Relaxed structures from a DFT study of Si on Hf's site next to a vacancy of O in HfZrO4 (Pc)

They can include metastable forms and reference structures, such as a clean host or a free molecule. Learned potentials proposed many of the starting structures, and made any amorphous part.

A periodic cell (Hf23O95SiZr24, charge -1, net moment 1 μB), relaxed in DD-r2SCAN (20.5% exact exchange):
143
Lattice="-5.2573 -10.0683 5.0593 -5.2122 5.0342 -10.1186 5.2723 -5.0342 -10.1186" pbc="T T T"
Zr -0.089 -1.156 -17.709
O -1.369 -4.86 -16.406
O -1.419 0.135 -16.438
O -0.576 -2.185 -15.854
Hf -2.422 -6.226 -15.15
Hf -2.417 -1.174 -15.167
Hf 0.182 -3.874 -15.082
O -3.78 -5.202 -13.914
O -1.173 -4.86 -13.897
O -3.806 -0.203 -13.919
O -1.23 0.213 -13.927
O -4.498 -7.86 -13.442
O -4.517 -2.87 -13.358
O -1.882 -2.164 -13.366
O -1.894 -7.212 -13.346
O 0.696 -2.921 -13.293
Zr 2.474 -3.913 -12.652
Zr -0.099 -1.136 -12.671
Zr -2.742 1.174 -12.651
Zr -2.738 -8.947 -12.57
Zr -0.139 -6.261 -12.609
Zr -5.353 -6.23 -12.64
Zr -2.744 -3.852 -12.636
O -4.142 -10.077 -11.507
O -1.184 -9.718 -11.485
O -3.997 -5.213 -11.371
O 1.257 -5.232 -11.37
O 3.866 -4.883 -11.382
O -1.373 -4.836 -11.367
O -3.978 -0.19 -11.374
O -1.346 0.195 -11.388
O -3.295 -7.858 -10.813
O -5.94 -7.233 -10.845
O 1.94 -2.864 -10.836
O -3.311 -2.849 -10.827
O -5.935 -2.186 -10.833
O -0.677 -2.172 -10.802
O -3.295 2.164 -10.803
O -0.65 -7.156 -10.747
Hf -5.025 -8.931 -10.1
Hf 0.172 -8.934 -10.115
Hf -2.417 -6.201 -10.089
Hf 2.814 -6.221 -10.104
Hf -5.046 -3.864 -10.114
Hf 0.204 -3.866 -10.126
Hf -2.397 -1.182 -10.143
Hf -5.027 1.166 -10.097
Si -2.364 -12.111 -10.039
O -3.8 -5.186 -8.853
O 1.444 -5.219 -8.857
O -6.423 -4.849 -8.866
O 4.061 -4.835 -8.865
O -3.785 -0.207 -8.861
O -1.181 0.194 -8.874
O -3.931 -10.223 -8.808
O -1.12 -9.798 -8.773
O -1.181 -4.819 -8.844
O -6.401 0.181 -8.837
O -1.923 -12.256 -8.394
O 0.748 -7.88 -8.279
O -4.509 -7.849 -8.319
O -7.159 -7.184 -8.29
O -1.922 -7.174 -8.274
O 3.351 -7.208 -8.305
O -4.537 -2.853 -8.3
O 0.713 -2.875 -8.306
O -7.132 -2.156 -8.291
O -1.91 -2.141 -8.302
O -4.482 2.144 -8.244
Zr -2.756 -8.961 -7.657
Zr -2.699 1.13 -7.666
Zr -0.145 -11.204 -7.612
Zr 2.486 -8.886 -7.574
Zr -5.367 -6.207 -7.584
Zr -0.149 -6.224 -7.591
Zr 2.486 -3.87 -7.579
Zr -8.002 -3.849 -7.598
Zr -2.756 -3.84 -7.583
Zr -0.124 -1.193 -7.595
Zr -5.371 -1.164 -7.547
O -3.987 -10.266 -6.292
O 1.22 -10.257 -6.314
O -1.395 -9.892 -6.294
O -9.242 -5.223 -6.336
O -4.002 -5.202 -6.31
O 1.209 -5.225 -6.313
O -6.626 -4.825 -6.331
O -1.401 -4.834 -6.3
O -3.982 -0.032 -6.305
O -1.366 0.183 -6.331
O -0.728 -12.274 -5.829
O -3.316 -7.89 -5.762
O -5.934 -7.205 -5.768
O -8.561 -2.851 -5.8
O 1.91 -2.867 -5.755
O -3.345 -2.799 -5.789
O -0.703 -2.18 -5.769
O 1.944 -7.903 -5.749
O -0.689 -7.204 -5.745
O -5.928 -2.16 -5.742
Hf 0.189 -13.925 -5.067
Hf -2.435 -11.252 -5.056
Hf -5.022 -8.874 -5.058
Hf 0.177 -8.903 -5.054
Hf -7.675 -6.192 -5.074
Hf -2.44 -6.217 -5.06
Hf -5.06 -3.866 -5.052
Hf 0.173 -3.876 -5.058
Hf -2.427 -1.157 -5.049
O -6.444 -4.885 -3.85
O -3.818 -10.254 -3.789
O -1.189 -9.892 -3.79
O -9.056 -5.235 -3.834
O -3.83 -5.23 -3.794
O -1.205 -4.853 -3.787
O -3.854 -0.271 -3.773
O -1.186 0.156 -3.796
O -1.922 -2.183 -3.253
O -1.928 -12.237 -3.245
O -4.554 -7.908 -3.212
O -7.164 -7.199 -3.234
O -1.926 -7.198 -3.24
O -4.55 -2.907 -3.233
O 0.694 -2.89 -3.235
Zr -2.774 -8.889 -2.525
Zr -5.433 -6.158 -2.505
Zr -0.152 -6.213 -2.525
Zr -2.776 -3.874 -2.512
Zr -0.151 -1.201 -2.51
O -4 -10.287 -1.258
O -1.4 -9.877 -1.251
O -3.97 -5.29 -1.237
O -1.374 -4.839 -1.238
O -3.353 -7.902 -0.689
O -3.332 -2.869 -0.717
O -0.699 -2.188 -0.685
O -6.087 -7.288 -0.64
Hf -2.429 -11.261 -0.004
Hf -5.022 -8.957 0.015
Hf -2.436 -6.205 0.011
O -3.834 -10.271 1.254
O -3.812 -5.216 1.267
O -4.558 -7.9 1.785

A periodic cell (Hf23O95SiZr24, charge +2), relaxed in r2SCAN:
143
Lattice="-5.2808 -10.1022 5.078 -5.2348 5.0511 -10.1561 5.2962 -5.0511 -10.1561" pbc="T T T"
Zr -0.082 -1.201 -17.776
O -1.557 -5.042 -16.628
O -1.323 0.078 -16.457
O -0.645 -2.43 -15.909
Hf -2.451 -6.222 -15.251
Hf -2.411 -1.215 -15.191
Si 0.059 -3.691 -15.085
O -0.962 -4.72 -14.197
O -3.744 -5.201 -13.948
O 0.854 -2.857 -13.855
O -3.755 -0.206 -13.933
O -1.111 0.154 -13.937
O -4.49 -7.906 -13.428
O -1.861 -7.158 -13.426
O -4.527 -2.854 -13.425
O -1.84 -2.184 -13.401
Zr -2.715 -8.874 -12.694
Zr -5.393 -6.236 -12.682
Zr -0.054 -6.207 -12.735
Zr 2.543 -3.906 -12.698
Zr -2.766 -3.834 -12.673
Zr -0.076 -1.195 -12.669
Zr -2.726 1.181 -12.667
O -1.373 -4.87 -11.506
O -1.331 -9.89 -11.39
O -4.025 -5.249 -11.4
O 1.247 -5.206 -11.364
O 3.883 -4.876 -11.396
O -1.37 0.158 -11.399
O -3.948 -10.453 -11.336
O -4.016 -0.197 -11.339
O 1.852 -2.768 -11.041
O -3.311 -7.957 -10.872
O -5.967 -7.301 -10.895
O -0.68 -7.227 -10.893
O -3.347 -2.856 -10.882
O -6.009 -2.233 -10.905
O -0.72 -2.22 -10.912
O -3.313 2.193 -10.869
Hf 0.238 -8.876 -10.16
Hf -2.42 -6.223 -10.187
Hf -5.046 -8.944 -10.129
Hf 2.843 -6.223 -10.129
Hf -5.082 -3.879 -10.138
Hf 0.203 -3.867 -10.143
Hf -2.435 -1.192 -10.141
Hf -5.06 1.189 -10.126
Hf -2.348 -11.108 -10.024
O -1.159 -9.899 -8.878
O -3.807 -5.236 -8.891
O 1.477 -5.216 -8.864
O -6.447 -4.879 -8.879
O -1.184 -4.866 -8.934
O 4.11 -4.865 -8.866
O -6.418 0.188 -8.905
O -1.199 0.195 -8.867
O -3.782 -10.24 -8.804
O -3.793 -0.226 -8.734
O -1.887 -12.287 -8.365
O -4.556 -7.905 -8.356
O 0.714 -7.896 -8.362
O -1.919 -7.206 -8.369
O -4.563 -2.863 -8.364
O 0.757 -2.863 -8.37
O -7.137 -2.189 -8.369
O -1.873 -2.203 -8.384
O -7.168 -7.236 -8.343
O 3.383 -7.224 -8.33
O -4.479 2.207 -8.347
Zr -0.121 -11.3 -7.564
Zr 2.485 -8.909 -7.601
Zr -5.392 -6.221 -7.601
Zr -0.137 -6.212 -7.621
Zr -8.029 -3.87 -7.623
Zr -2.791 -3.851 -7.638
Zr 2.526 -3.88 -7.577
Zr -5.459 -1.168 -7.554
Zr -0.139 -1.21 -7.589
Zr -2.726 1.176 -7.646
Zr -2.774 -8.841 -7.542
O 1.144 -10.259 -6.298
O -4.065 -10.249 -6.296
O -1.445 -9.929 -6.319
O 1.243 -5.251 -6.311
O -9.285 -5.228 -6.314
O -4.02 -5.181 -6.325
O -6.663 -4.841 -6.322
O -1.401 -4.836 -6.345
O -1.513 0.105 -6.321
O -4.195 0.616 -6.022
O -3.415 -2.691 -5.891
O -0.744 -12.322 -5.791
O -3.379 -7.863 -5.78
O 1.919 -7.905 -5.78
O -0.739 -7.257 -5.837
O -5.983 -7.231 -5.794
O 1.935 -2.87 -5.795
O -8.633 -2.825 -5.837
O -5.971 -2.182 -5.771
O -0.686 -2.218 -5.774
Hf 0.188 -13.974 -5.06
Hf -2.474 -11.275 -5.07
Hf -5.101 -8.909 -5.053
Hf 0.158 -8.906 -5.055
Hf -7.72 -6.214 -5.08
Hf -2.434 -6.201 -5.075
Hf -5.083 -3.863 -5.071
Hf 0.204 -3.893 -5.059
Hf -2.408 -1.218 -4.962
O -3.83 -10.277 -3.784
O -1.187 -9.926 -3.795
O -9.08 -5.212 -3.776
O -3.831 -5.249 -3.808
O -6.458 -4.858 -3.797
O -1.179 -4.891 -3.809
O -1.151 0.169 -3.779
O -3.712 -0.333 -3.649
O -1.923 -12.304 -3.292
O -7.205 -7.229 -3.294
O -1.931 -7.237 -3.284
O -4.541 -2.901 -3.264
O 0.737 -2.898 -3.253
O -1.846 -2.252 -3.26
O -4.59 -7.927 -3.241
Zr -2.797 -8.905 -2.514
Zr -5.436 -6.231 -2.534
Zr -0.153 -6.238 -2.506
Zr -2.78 -3.904 -2.524
Zr -0.107 -1.213 -2.506
O -4.092 -10.275 -1.23
O -1.444 -9.943 -1.242
O -4.057 -5.253 -1.241
O -1.411 -4.868 -1.25
O -6.32 -7.399 -0.798
O -3.454 -7.86 -0.723
O -3.336 -2.848 -0.724
O -0.703 -2.193 -0.686
Hf -2.466 -11.295 0.019
Hf -5.121 -8.924 0.011
Hf -2.461 -6.216 0.015
O -3.837 -10.292 1.279
O -3.834 -5.232 1.288
O -4.57 -7.912 1.776

A periodic cell (Hf23O95SiZr24), relaxed in r2SCAN:
143
Lattice="-5.2808 -10.1022 5.078 -5.2348 5.0511 -10.1561 5.2962 -5.0511 -10.1561" pbc="T T T"
Zr -0.011 -1.153 -17.851
O -1.519 -5.024 -16.615
O -1.354 -0.013 -16.482
Hf -2.427 -6.229 -15.264
Hf -2.528 -1.139 -15.228
Si -0.57 -3.204 -14.569
O -3.813 -5.251 -13.956
O -1.179 -4.707 -14.037
O -3.802 -0.199 -13.957
O -1.183 0.149 -13.95
O -1.79 -2.308 -13.531
O -4.511 -7.924 -13.441
O -1.89 -7.131 -13.398
O -4.491 -2.852 -13.442
O 0.627 -2.871 -13.426
Zr -2.728 -8.866 -12.684
Zr -5.394 -6.254 -12.695
Zr -0.069 -6.204 -12.731
Zr 2.489 -3.917 -12.724
Zr -2.765 1.211 -12.689
Zr -2.843 -3.93 -12.628
Zr -0.084 -1.065 -12.578
O -4.044 -10.246 -11.411
O -1.395 -9.909 -11.411
O -4.031 -5.242 -11.391
O 1.236 -5.225 -11.365
O -1.375 -4.856 -11.439
O 3.857 -4.861 -11.412
O -4.007 -0.192 -11.433
O -1.389 0.199 -11.404
O -3.33 -7.894 -10.855
O -5.991 -7.326 -10.921
O -0.683 -7.24 -10.871
O -3.335 -2.849 -10.868
O 1.9 -2.811 -10.926
O -5.961 -2.208 -10.899
O -0.711 -2.176 -10.874
O -3.326 2.209 -10.908
Hf -2.445 -11.303 -10.163
Hf 0.198 -8.928 -10.159
Hf -2.404 -6.221 -10.154
Hf -5.064 1.161 -10.175
Hf -5.061 -8.939 -10.129
Hf 2.842 -6.238 -10.127
Hf -5.075 -3.851 -10.101
Hf 0.206 -3.852 -10.143
Hf -2.448 -1.15 -10.117
O -3.819 -10.299 -8.856
O -1.18 -9.889 -8.868
O -3.799 -5.231 -8.882
O 1.482 -5.221 -8.861
O -6.441 -4.891 -8.89
O -1.166 -4.86 -8.9
O 4.121 -4.848 -8.884
O -3.843 -0.155 -8.925
O -6.453 0.205 -8.921
O -1.173 0.166 -8.889
O -1.96 -12.29 -8.354
O 0.72 -7.917 -8.357
O -7.166 -7.235 -8.358
O -7.166 -2.211 -8.386
O -4.547 2.196 -8.403
O -4.552 -7.941 -8.341
O -1.92 -7.206 -8.34
O 3.394 -7.204 -8.267
O -4.555 -2.873 -8.307
O 0.746 -2.873 -8.336
O -1.91 -2.179 -8.346
Zr -0.16 -11.29 -7.625
Zr -2.75 -8.899 -7.606
Zr 2.501 -8.942 -7.639
Zr -5.387 -6.228 -7.61
Zr -0.132 -6.232 -7.627
Zr -8.028 -3.864 -7.625
Zr 2.514 -3.875 -7.588
Zr -2.777 -3.85 -7.588
Zr -0.135 -1.163 -7.609
Zr -5.384 -1.114 -7.538
Zr -2.83 1.192 -7.526
O -3.856 -0.356 -6.418
O 1.162 -10.266 -6.331
O -4.035 -10.232 -6.288
O -1.431 -9.923 -6.319
O -4.027 -5.251 -6.333
O -9.304 -5.229 -6.329
O 1.216 -5.231 -6.322
O -6.658 -4.868 -6.337
O -1.389 -4.871 -6.344
O -1.329 0.237 -6.321
O -3.327 2.329 -5.948
O -0.722 -12.296 -5.79
O -3.337 -7.891 -5.782
O 1.97 -7.909 -5.794
O -0.697 -7.252 -5.811
O -5.966 -7.24 -5.804
O 1.942 -2.898 -5.772
O -8.608 -2.845 -5.811
O -0.71 -2.184 -5.808
O -3.3 -2.926 -5.713
O -5.961 -2.203 -5.74
Hf 0.188 -13.964 -5.103
Hf -2.452 -11.284 -5.067
Hf 0.171 -8.93 -5.077
Hf -7.697 -6.234 -5.072
Hf -2.445 -6.216 -5.08
Hf -5.069 -3.881 -5.065
Hf 0.148 -3.847 -5.081
Hf -2.481 -1.133 -5.087
Hf -5.084 -8.878 -5.009
O -3.811 -10.283 -3.79
O -1.182 -9.918 -3.799
O -3.836 -5.266 -3.804
O -9.079 -5.228 -3.804
O -1.195 -4.872 -3.819
O -6.478 -4.832 -3.802
O -1.198 0.184 -3.807
O -3.786 -0.289 -3.709
O -1.927 -12.29 -3.275
O -7.15 -7.241 -3.315
O -1.916 -7.238 -3.281
O 0.7 -2.884 -3.272
O -4.549 -7.934 -3.225
O -4.587 -2.915 -3.211
O -1.905 -2.202 -3.24
Zr -2.764 -8.922 -2.512
Zr -5.435 -6.225 -2.523
Zr -0.169 -6.231 -2.532
Zr -2.789 -3.868 -2.538
Zr -0.166 -1.186 -2.529
O -4.04 -5.234 -1.25
O -1.405 -4.87 -1.272
O -4.015 -10.316 -1.246
O -1.398 -9.944 -1.244
O -3.341 -7.925 -0.703
O -5.949 -7.209 -0.676
O -3.336 -2.863 -0.682
O -0.716 -2.172 -0.686
Hf -2.466 -11.282 0.003
Hf -5.088 -8.928 0.001
Hf -2.457 -6.229 0.012
O -3.84 -10.3 1.27
O -3.857 -5.263 1.269
O -4.599 -7.945 1.836

A periodic cell (Hf23O95SiZr24, charge -1, net moment 1 μB), relaxed in r2SCAN:
143
Lattice="-5.2808 -10.1022 5.078 -5.2348 5.0511 -10.1561 5.2962 -5.0511 -10.1561" pbc="T T T"
Zr -0.086 -1.161 -17.78
O -1.378 -4.876 -16.463
O -1.425 0.136 -16.497
O -0.575 -2.196 -15.913
Hf -2.432 -6.248 -15.209
Hf -2.426 -1.178 -15.226
Hf 0.182 -3.886 -15.135
O -3.793 -5.223 -13.965
O -3.817 -0.206 -13.972
O -1.229 0.217 -13.979
O -1.176 -4.875 -13.947
O -4.523 -7.89 -13.491
O -1.907 -7.236 -13.396
O -4.541 -2.882 -13.408
O -1.894 -2.169 -13.417
O 0.693 -2.933 -13.341
Zr -5.376 -6.251 -12.69
Zr -0.14 -6.285 -12.658
Zr -2.756 -3.865 -12.685
Zr 2.483 -3.93 -12.706
Zr -0.099 -1.138 -12.721
Zr -2.752 1.178 -12.701
Zr -2.748 -8.98 -12.619
O -4.157 -10.117 -11.544
O -1.194 -9.753 -11.521
O 1.261 -5.251 -11.41
O -4.017 -5.232 -11.409
O -1.382 -4.851 -11.406
O 3.883 -4.898 -11.421
O -3.998 -0.191 -11.414
O -1.353 0.196 -11.429
O -5.966 -7.26 -10.883
O -3.326 -2.856 -10.865
O 1.947 -2.87 -10.873
O -5.962 -2.196 -10.87
O -3.309 -7.884 -10.849
O -0.653 -7.184 -10.785
O -0.68 -2.182 -10.84
O -3.308 2.174 -10.841
Hf 0.176 -8.966 -10.156
Hf -5.067 -3.877 -10.154
Hf 0.208 -3.879 -10.166
Hf -2.406 -1.187 -10.186
Si -2.376 -12.159 -10.063
Hf -5.046 -8.961 -10.141
Hf -2.425 -6.223 -10.129
Hf 2.829 -6.241 -10.145
Hf -5.048 1.169 -10.138
O -3.813 -5.207 -8.885
O 1.456 -5.239 -8.89
O -6.447 -4.863 -8.898
O -1.181 -4.832 -8.876
O 4.085 -4.848 -8.897
O -3.799 -0.213 -8.896
O -6.424 0.184 -8.868
O -1.182 0.197 -8.91
O -3.939 -10.264 -8.85
O -1.121 -9.828 -8.809
O -1.937 -12.286 -8.41
O -4.533 -7.881 -8.349
O 0.749 -7.909 -8.31
O -7.193 -7.205 -8.321
O -1.934 -7.196 -8.305
O 3.363 -7.229 -8.337
O -4.561 -2.865 -8.332
O 0.712 -2.887 -8.336
O -7.166 -2.16 -8.322
O -1.922 -2.145 -8.334
O -4.503 2.149 -8.28
Zr -2.766 -8.993 -7.69
Zr -2.709 1.132 -7.703
Zr -0.142 -11.241 -7.64
Zr 2.499 -8.915 -7.604
Zr -5.389 -6.228 -7.615
Zr -0.149 -6.245 -7.622
Zr -8.036 -3.862 -7.63
Zr -2.767 -3.852 -7.614
Zr 2.499 -3.883 -7.61
Zr -5.392 -1.167 -7.575
Zr -0.123 -1.197 -7.627
O -9.284 -5.242 -6.356
O -6.657 -4.84 -6.352
O -1.374 0.189 -6.353
O -4.006 -10.299 -6.317
O 1.223 -10.291 -6.333
O -1.404 -9.923 -6.315
O -4.022 -5.219 -6.33
O 1.212 -5.243 -6.334
O -1.41 -4.848 -6.32
O -4 -0.021 -6.325
O -0.728 -12.315 -5.843
O -3.331 -7.913 -5.781
O 1.953 -7.926 -5.768
O -5.961 -7.231 -5.787
O -0.692 -7.231 -5.764
O -8.598 -2.858 -5.82
O 1.92 -2.875 -5.773
O -3.361 -2.802 -5.81
O -5.953 -2.168 -5.76
O -0.706 -2.188 -5.789
Hf 0.191 -13.971 -5.088
Hf -2.444 -11.291 -5.078
Hf -5.041 -8.902 -5.08
Hf 0.179 -8.932 -5.075
Hf -7.707 -6.212 -5.096
Hf -2.449 -6.237 -5.081
Hf -5.081 -3.879 -5.073
Hf 0.175 -3.888 -5.08
Hf -2.436 -1.158 -5.071
O -6.468 -4.9 -3.865
O -3.831 -10.291 -3.806
O -1.19 -9.921 -3.804
O -9.091 -5.254 -3.848
O -3.842 -5.251 -3.807
O -1.205 -4.866 -3.8
O -3.873 -0.285 -3.787
O -1.187 0.158 -3.811
O -1.941 -12.274 -3.257
O -1.938 -7.219 -3.252
O -1.934 -2.189 -3.267
O -4.579 -7.937 -3.223
O -7.2 -7.219 -3.244
O -4.576 -2.923 -3.244
O 0.694 -2.901 -3.249
Zr -2.786 -8.919 -2.538
Zr -5.456 -6.178 -2.517
Zr -0.152 -6.233 -2.537
Zr -2.787 -3.886 -2.524
Zr -0.151 -1.205 -2.521
O -4.019 -10.324 -1.261
O -1.41 -9.909 -1.253
O -3.991 -5.309 -1.237
O -1.384 -4.855 -1.239
O -3.37 -7.925 -0.69
O -3.346 -2.875 -0.718
O -0.702 -2.199 -0.687
O -6.117 -7.312 -0.633
Hf -2.438 -11.299 -0.008
Hf -5.041 -8.987 0.012
Hf -2.445 -6.226 0.009
O -3.847 -10.307 1.258
O -3.825 -5.235 1.272
O -4.582 -7.928 1.792
